Relaxed structures from a DFT study of Co on W's site at the 1/2⟨111⟩ 71° mixed dislocation in W (Im-3m)

They can include metastable forms and reference structures, such as a clean host or a free molecule. Learned potentials proposed many of the starting structures, and made any amorphous part.

The defect in the dipole's cell (CoW608), relaxed in PBEsol with the first 420 atoms held:
609
Lattice="37.532 0 -0.4553 1.2473 31.2353 0.4388 0 0 8.1959" pbc="T T T"
W 36.922 8.81 -0.157
W 33.022 10.916 -0.154
W 36.726 13.341 -0.213
W 25.342 1.913 -0.13
W 33.29 2.059 -0.055
W 29.279 4.149 -0.1
W 21.42 4.219 -0.142
W 37.208 4.397 -0.07
W 25.363 6.362 -0.116
W 33.159 6.452 -0.11
W 17.566 6.561 -0.118
W 29.231 8.595 -0.12
W 21.526 8.669 -0.101
W 25.385 10.83 -0.106
W 17.797 11.057 -0.054
W 21.614 13.177 -0.065
W 37.399 0.061 0.01
W 13.908 8.953 -0.039
W 6.756 9.249 0.12
W 10.371 11.446 0.058
W 6.653 13.708 0.131
W 2.994 11.273 0.212
W 22.564 31.059 0.244
W 3.523 6.744 0.343
W 3.838 2.419 0.469
W 7.911 0.322 0.568
W 7.907 4.784 0.565
W 15.943 0.062 0.672
W 20.04 2.066 0.737
W 11.978 2.424 0.666
W 35.546 11.012 0.735
W 27.98 1.911 0.811
W 24.043 4.155 0.781
W 31.907 4.207 0.823
W 16.131 4.413 0.751
W 27.957 6.356 0.797
W 20.171 6.474 0.792
W 35.771 6.537 0.798
W 12.288 6.76 0.789
W 24.091 8.611 0.802
W 31.803 8.641 0.783
W 16.423 8.842 0.838
W 27.934 10.818 0.79
W 20.313 10.959 0.836
W 35.968 2.169 0.872
W 12.826 11.303 0.92
W 16.62 13.393 0.892
W 16.709 17.959 0.935
W 9.076 9.259 1.008
W 9.16 13.718 0.997
W 12.926 15.843 0.955
W 9.161 18.182 1.005
W 5.337 20.39 1.029
W 12.977 20.359 0.983
W 16.852 22.491 0.982
W 9.16 22.655 1.008
W 13.052 24.835 1.013
W 5.264 24.85 1.003
W 1.271 26.945 0.972
W 17.036 26.93 1.043
W 9.16 27.111 1.008
W 5.193 29.272 0.968
W 13.122 29.267 1.047
W 5.451 11.428 1.072
W 1.678 13.475 1.123
W 5.385 15.907 1.051
W 1.912 8.925 1.174
W 2.36 4.516 1.311
W 6.277 6.861 1.318
W 2.561 0.18 1.399
W 6.558 2.53 1.437
W 37.383 29.07 1.386
W 10.575 0.283 1.526
W 14.682 2.297 1.61
W 10.719 4.663 1.593
W 22.698 1.971 1.667
W 30.627 1.967 1.747
W 26.66 4.128 1.707
W 18.784 4.309 1.671
W 34.549 4.293 1.742
W 22.768 6.404 1.702
W 30.556 6.389 1.712
W 14.949 6.658 1.708
W 26.66 8.584 1.707
W 18.968 8.748 1.732
W 34.368 8.715 1.682
W 30.483 10.849 1.685
W 22.843 10.88 1.731
W 11.452 9.096 1.848
W 15.3 11.17 1.795
W 19.111 13.28 1.779
W 15.421 15.735 1.838
W 7.911 11.514 1.931
W 11.654 13.638 1.864
W 7.902 15.95 1.929
W 11.69 18.141 1.892
W 15.507 20.279 1.878
W 7.886 20.421 1.924
W 4.017 22.598 1.932
W 11.729 22.629 1.912
W 15.649 24.765 1.923
W 7.863 24.883 1.917
W 3.912 27.032 1.891
W 11.777 27.084 1.933
W 7.839 29.327 1.903
W 4.376 9.074 2.019
W 4.16 13.613 1.998
W 4.102 18.114 1.963
W 15.78 29.173 1.978
W 19.877 31.177 2.043
W 0.517 11.131 2.072
W 0.861 6.637 2.158
W 35.952 31.177 2.249
W 5.245 0.282 2.342
W 1.129 2.289 2.257
W 5.096 4.655 2.27
W 9.261 2.533 2.429
W 13.256 0.18 2.469
W 17.369 2.176 2.541
W 9.531 6.867 2.54
W 36.726 13.341 2.519
W 25.342 1.913 2.602
W 29.279 4.149 2.632
W 21.42 4.219 2.59
W 13.451 4.529 2.555
W 25.363 6.362 2.616
W 33.159 6.452 2.622
W 17.566 6.561 2.614
W 29.231 8.595 2.612
W 21.526 8.669 2.631
W 36.922 8.81 2.575
W 25.385 10.83 2.626
W 33.022 10.916 2.578
W 37.399 0.061 2.742
W 33.29 2.059 2.677
W 37.208 4.397 2.662
W 13.908 8.953 2.693
W 17.797 11.057 2.678
W 21.614 13.177 2.667
W 14.137 13.515 2.74
W 17.91 15.619 2.723
W 10.371 11.446 2.79
W 10.42 15.925 2.807
W 14.206 18.062 2.78
W 6.628 18.173 2.849
W 18.023 20.182 2.768
W 10.435 20.409 2.82
W 6.588 22.644 2.835
W 14.294 22.57 2.815
W 18.254 24.677 2.832
W 2.66 24.786 2.824
W 10.456 24.877 2.831
W 6.541 27.09 2.815
W 2.529 29.18 2.769
W 10.478 29.326 2.844
W 6.756 9.249 2.852
W 2.994 11.273 2.944
W 6.653 13.708 2.863
W 2.88 15.809 2.904
W 2.798 20.323 2.869
W 14.401 27.02 2.856
W 18.451 29.062 2.905
W 22.564 31.059 2.976
W 3.523 6.744 3.075
W 3.838 2.419 3.201
W 7.911 0.322 3.3
W 7.907 4.784 3.297
W 15.943 0.062 3.404
W 11.978 2.424 3.398
W 27.98 1.911 3.543
W 20.04 2.066 3.469
W 24.043 4.155 3.513
W 16.131 4.413 3.483
W 27.957 6.356 3.529
W 20.171 6.474 3.524
W 35.771 6.537 3.53
W 12.288 6.76 3.521
W 24.091 8.611 3.534
W 31.803 8.641 3.515
W 27.934 10.818 3.522
W 35.546 11.012 3.467
W 35.968 2.169 3.604
W 31.907 4.207 3.555
W 16.423 8.842 3.57
W 20.313 10.959 3.568
W 16.62 13.393 3.624
W 9.076 9.259 3.741
W 12.826 11.303 3.652
W 9.16 13.718 3.729
W 12.926 15.843 3.687
W 16.709 17.959 3.667
W 9.161 18.182 3.737
W 12.977 20.359 3.715
W 16.852 22.491 3.714
W 9.16 22.655 3.74
W 13.052 24.835 3.745
W 5.264 24.85 3.735
W 1.271 26.945 3.704
W 9.16 27.111 3.74
W 5.193 29.272 3.7
W 5.451 11.428 3.804
W 5.385 15.907 3.783
W 5.337 20.39 3.761
W 17.036 26.93 3.775
W 13.122 29.267 3.779
W 1.912 8.925 3.906
W 1.678 13.475 3.855
W 2.36 4.516 4.043
W 6.277 6.861 4.05
W 2.561 0.18 4.131
W 37.383 29.07 4.118
W 6.558 2.53 4.169
W 10.576 0.283 4.258
W 14.682 2.297 4.342
W 10.719 4.663 4.325
W 22.698 1.971 4.399
W 26.66 4.128 4.439
W 18.784 4.309 4.403
W 22.768 6.404 4.434
W 30.556 6.389 4.444
W 14.949 6.658 4.44
W 26.66 8.584 4.439
W 34.368 8.715 4.414
W 30.483 10.849 4.417
W 30.627 1.967 4.479
W 34.549 4.293 4.474
W 18.968 8.748 4.464
W 22.843 10.88 4.463
W 15.3 11.17 4.526
W 19.111 13.28 4.511
W 11.452 9.096 4.58
W 11.655 13.638 4.596
W 15.421 15.735 4.57
W 11.69 18.141 4.624
W 15.507 20.279 4.61
W 11.729 22.629 4.644
W 7.863 24.883 4.649
W 3.912 27.032 4.623
W 7.839 29.327 4.635
W 7.911 11.514 4.663
W 4.16 13.613 4.73
W 7.902 15.95 4.661
W 4.102 18.114 4.695
W 7.886 20.421 4.656
W 4.017 22.598 4.664
W 15.649 24.765 4.655
W 11.777 27.084 4.665
W 15.78 29.173 4.71
W 4.376 9.074 4.751
W 0.517 11.131 4.804
W 19.877 31.177 4.775
W 0.861 6.637 4.89
W 1.129 2.289 4.989
W 5.096 4.655 5.002
W 35.952 31.177 4.981
W 5.245 0.282 5.074
W 13.256 0.18 5.201
W 9.261 2.533 5.161
W 25.342 1.913 5.334
W 17.369 2.176 5.273
W 21.42 4.219 5.322
W 13.451 4.529 5.287
W 25.363 6.362 5.348
W 17.566 6.561 5.346
W 9.53 6.866 5.272
W 29.231 8.595 5.344
W 36.922 8.81 5.307
W 33.022 10.916 5.31
W 36.726 13.341 5.251
W 33.29 2.059 5.409
W 29.279 4.149 5.364
W 37.207 4.397 5.394
W 33.159 6.452 5.354
W 21.526 8.669 5.363
W 13.908 8.953 5.425
W 25.385 10.83 5.358
W 17.797 11.057 5.41
W 21.614 13.177 5.399
W 37.399 0.061 5.474
W 10.371 11.446 5.522
W 14.137 13.515 5.472
W 17.91 15.619 5.455
W 10.42 15.925 5.539
W 14.206 18.062 5.511
W 18.023 20.182 5.5
W 14.294 22.57 5.547
W 6.541 27.09 5.547
W 2.529 29.18 5.501
W 6.756 9.249 5.584
W 6.653 13.708 5.595
W 2.88 15.809 5.636
W 6.628 18.173 5.581
W 2.798 20.323 5.601
W 10.435 20.409 5.552
W 6.588 22.644 5.567
W 18.254 24.677 5.564
W 2.66 24.786 5.556
W 10.456 24.877 5.563
W 14.401 27.02 5.588
W 18.451 29.062 5.637
W 10.478 29.326 5.576
W 2.994 11.273 5.676
W 22.564 31.059 5.708
W 3.523 6.744 5.807
W 3.838 2.419 5.933
W 7.911 0.322 6.032
W 7.907 4.784 6.029
W 15.943 0.062 6.136
W 11.978 2.424 6.13
W 20.04 2.066 6.201
W 24.043 4.155 6.245
W 16.131 4.413 6.215
W 31.803 8.641 6.246
W 35.546 11.012 6.199
W 27.98 1.911 6.275
W 35.968 2.169 6.336
W 31.907 4.207 6.287
W 27.957 6.356 6.261
W 20.171 6.474 6.256
W 35.771 6.537 6.262
W 12.288 6.76 6.253
W 24.091 8.611 6.266
W 16.423 8.842 6.302
W 27.934 10.818 6.254
W 20.313 10.959 6.3
W 12.826 11.303 6.384
W 16.62 13.393 6.356
W 12.926 15.843 6.419
W 16.709 17.959 6.399
W 12.977 20.359 6.447
W 16.852 22.491 6.446
W 1.271 26.945 6.436
W 5.193 29.272 6.432
W 9.076 9.26 6.472
W 5.451 11.428 6.536
W 9.16 13.718 6.46
W 5.385 15.907 6.515
W 9.161 18.182 6.469
W 5.337 20.39 6.493
W 9.16 22.655 6.472
W 13.052 24.835 6.477
W 5.264 24.85 6.467
W 17.036 26.93 6.507
W 9.16 27.111 6.472
W 13.122 29.267 6.511
W 1.912 8.925 6.638
W 1.678 13.475 6.587
W 2.36 4.516 6.775
W 6.277 6.861 6.782
W 2.561 0.18 6.863
W 6.558 2.53 6.901
W 37.383 29.07 6.85
W 10.575 0.283 6.99
W 22.698 1.971 7.132
W 14.682 2.297 7.074
W 18.784 4.309 7.135
W 10.719 4.663 7.057
W 34.368 8.715 7.146
W 30.483 10.849 7.149
W 30.627 1.967 7.211
W 26.66 4.128 7.171
W 34.549 4.293 7.206
W 22.768 6.404 7.166
W 30.556 6.389 7.176
W 14.949 6.658 7.172
W 26.66 8.584 7.171
W 18.968 8.748 7.196
W 22.843 10.88 7.195
W 19.111 13.28 7.243
W 11.452 9.096 7.312
W 15.3 11.17 7.259
W 11.654 13.638 7.328
W 15.421 15.735 7.302
W 15.507 20.279 7.342
W 7.911 11.514 7.395
W 7.902 15.95 7.393
W 4.102 18.114 7.427
W 11.69 18.141 7.356
W 7.886 20.421 7.388
W 4.017 22.598 7.396
W 11.729 22.629 7.376
W 15.649 24.765 7.387
W 7.863 24.883 7.381
W 3.912 27.032 7.355
W 11.777 27.084 7.397
W 15.78 29.173 7.442
W 7.839 29.327 7.367
W 4.376 9.074 7.483
W 0.517 11.131 7.536
W 4.16 13.613 7.462
W 19.877 31.177 7.507
W 0.861 6.637 7.622
W 1.129 2.289 7.721
W 5.096 4.655 7.734
W 35.952 31.177 7.713
W 5.245 0.282 7.806
W 13.256 0.18 7.933
W 9.261 2.532 7.893
W 17.369 2.176 8.005
W 13.451 4.529 8.019
W 9.531 6.866 8.004
W 14.137 13.515 8.204
W 17.91 15.619 8.187
W 14.206 18.062 8.244
W 18.023 20.182 8.232
W 2.529 29.18 8.234
W 10.42 15.925 8.271
W 6.628 18.173 8.313
W 2.798 20.323 8.333
W 10.435 20.409 8.284
W 6.588 22.644 8.299
W 14.294 22.57 8.279
W 18.254 24.677 8.296
W 2.66 24.786 8.288
W 10.456 24.877 8.295
W 14.401 27.02 8.32
W 6.541 27.09 8.279
W 10.478 29.326 8.308
W 2.88 15.809 8.368
W 18.451 29.062 8.369
W 29.191 13.067 -0.133
W 26.241 24.385 0.153
W 22.364 26.713 0.156
W 26.554 28.707 0.275
W 30.674 26.538 0.42
W 30.571 30.95 0.367
W 34.68 28.941 0.454
W 35.299 20.11 0.646
W 34.94 24.599 0.555
W 35.434 15.554 0.69
W 31.663 17.623 0.72
W 31.381 22.178 0.695
W 24.131 13.103 0.823
W 31.717 13.124 0.752
W 27.919 15.292 0.789
W 27.929 19.737 0.794
W 20.403 15.509 0.877
W 24.177 17.62 0.852
W 20.532 20.076 0.922
W 24.415 22.163 0.873
W 1.447 22.525 1.033
W 20.872 24.58 1.006
W 1.59 18.019 1.08
W 25.085 26.587 1.114
W 21.135 28.944 1.103
W 25.244 30.959 1.186
W 29.431 24.279 1.315
W 29.252 28.697 1.264
W 33.254 31.052 1.313
W 33.433 26.707 1.395
W 37.804 20.229 1.526
W 33.881 22.313 1.541
W 37.575 24.702 1.462
W 34.229 13.221 1.637
W 37.921 15.685 1.57
W 34.143 17.762 1.594
W 30.376 19.81 1.629
W 26.658 13.06 1.711
W 30.436 15.331 1.666
W 26.666 17.528 1.725
W 26.816 22.003 1.674
W 22.897 15.404 1.761
W 19.206 17.85 1.823
W 23.017 19.951 1.798
W 19.406 22.397 1.878
W 23.526 24.482 1.923
W 19.687 26.825 1.962
W 23.839 28.818 2.046
W 27.893 26.447 2.123
W 27.908 30.914 2.14
W 31.965 28.803 2.236
W 36.134 26.839 2.328
W 36.416 22.43 2.417
W 32.263 24.484 2.366
W 32.942 15.426 2.543
W 36.626 17.898 2.474
W 32.826 19.963 2.504
W 29.191 13.066 2.598
W 25.402 15.324 2.643
W 29.171 17.532 2.588
W 29.103 21.964 2.579
W 21.694 17.735 2.708
W 25.473 19.814 2.66
W 21.932 22.292 2.76
W 26.278 24.371 2.883
W 22.364 26.712 2.89
W 26.556 28.707 3.008
W 30.682 26.549 3.146
W 30.571 30.951 3.099
W 34.68 28.941 3.186
W 34.943 24.599 3.287
W 35.433 15.554 3.422
W 35.301 20.109 3.377
W 31.444 22.144 3.447
W 31.717 13.125 3.485
W 27.919 15.291 3.522
W 31.661 17.627 3.451
W 27.927 19.736 3.524
W 24.131 13.103 3.555
W 20.403 15.509 3.609
W 24.177 17.617 3.588
W 24.409 22.16 3.604
W 20.533 20.076 3.655
W 20.873 24.58 3.739
W 1.591 18.019 3.812
W 1.447 22.525 3.765
W 25.096 26.577 3.842
W 21.136 28.944 3.835
W 25.244 30.958 3.917
W 29.254 28.701 3.998
W 33.253 31.051 4.046
W 29.48 24.362 4.077
W 33.437 26.708 4.129
W 37.573 24.702 4.193
W 37.921 15.685 4.302
W 34.143 17.76 4.326
W 37.803 20.229 4.257
W 33.896 22.31 4.282
W 26.659 13.061 4.442
W 34.229 13.22 4.368
W 30.437 15.329 4.397
W 30.377 19.803 4.381
W 26.794 21.987 4.432
W 22.897 15.404 4.493
W 26.669 17.537 4.459
W 23.018 19.955 4.533
W 19.206 17.85 4.555
W 19.409 22.397 4.611
W 23.534 24.48 4.655
W 19.688 26.826 4.694
W 23.838 28.818 4.776
W 27.896 26.457 4.86
W 27.909 30.915 4.873
W 31.962 28.798 4.969
W 32.266 24.478 5.099
W 36.135 26.838 5.061
W 36.626 17.898 5.206
W 32.829 19.959 5.24
W 36.425 22.43 5.15
W 29.191 13.067 5.331
W 32.941 15.429 5.275
W 29.168 17.535 5.322
W 25.403 15.322 5.375
W 21.694 17.736 5.44
W 25.477 19.823 5.403
W 29.091 21.993 5.367
W 21.949 22.295 5.494
W 26.296 24.376 5.615
W 22.367 26.712 5.62
W 26.553 28.708 5.738
W 30.572 30.951 5.831
W 30.689 26.546 5.897
W 34.68 28.942 5.918
W 34.94 24.599 6.021
W 35.301 20.108 6.11
W 31.718 13.123 6.216
W 35.434 15.553 6.154
W 31.665 17.618 6.185
W 31.429 22.145 6.203
W 24.13 13.103 6.287
W 27.919 15.293 6.253
W 20.403 15.509 6.341
W 24.177 17.618 6.319
W 27.932 19.742 6.272
W 20.534 20.078 6.386
W 24.453 22.172 6.356
W 1.591 18.019 6.544
W 1.448 22.525 6.497
W 20.873 24.58 6.47
W 25.093 26.583 6.572
W 21.135 28.944 6.566
W 25.244 30.958 6.65
W 29.252 28.696 6.729
W 29.39 24.306 6.818
W 33.252 31.05 6.777
W 37.574 24.702 6.926
W 33.435 26.706 6.863
W 37.921 15.685 7.034
W 37.804 20.228 6.989
W 33.898 22.31 7.013
W 34.229 13.222 7.1
W 30.435 15.331 7.129
W 34.143 17.764 7.06
W 30.378 19.813 7.109
W 26.658 13.06 7.175
W 22.898 15.405 7.225
W 26.667 17.533 7.189
W 26.899 22.052 7.21
W 19.206 17.851 7.286
W 23.021 19.957 7.263
W 19.409 22.397 7.342
W 23.525 24.483 7.382
W 19.688 26.826 7.426
W 23.838 28.819 7.508
W 27.882 26.45 7.593
W 27.909 30.915 7.604
W 31.965 28.803 7.702
W 32.25 24.472 7.834
W 36.134 26.839 7.792
W 36.627 17.899 7.938
W 36.423 22.431 7.883
W 32.942 15.426 8.008
W 32.82 19.969 7.973
W 25.402 15.322 8.107
W 29.171 17.533 8.052
W 25.486 19.828 8.123
Co 29.127 21.818 8.075
W 21.694 17.736 8.171
W 21.936 22.293 8.222
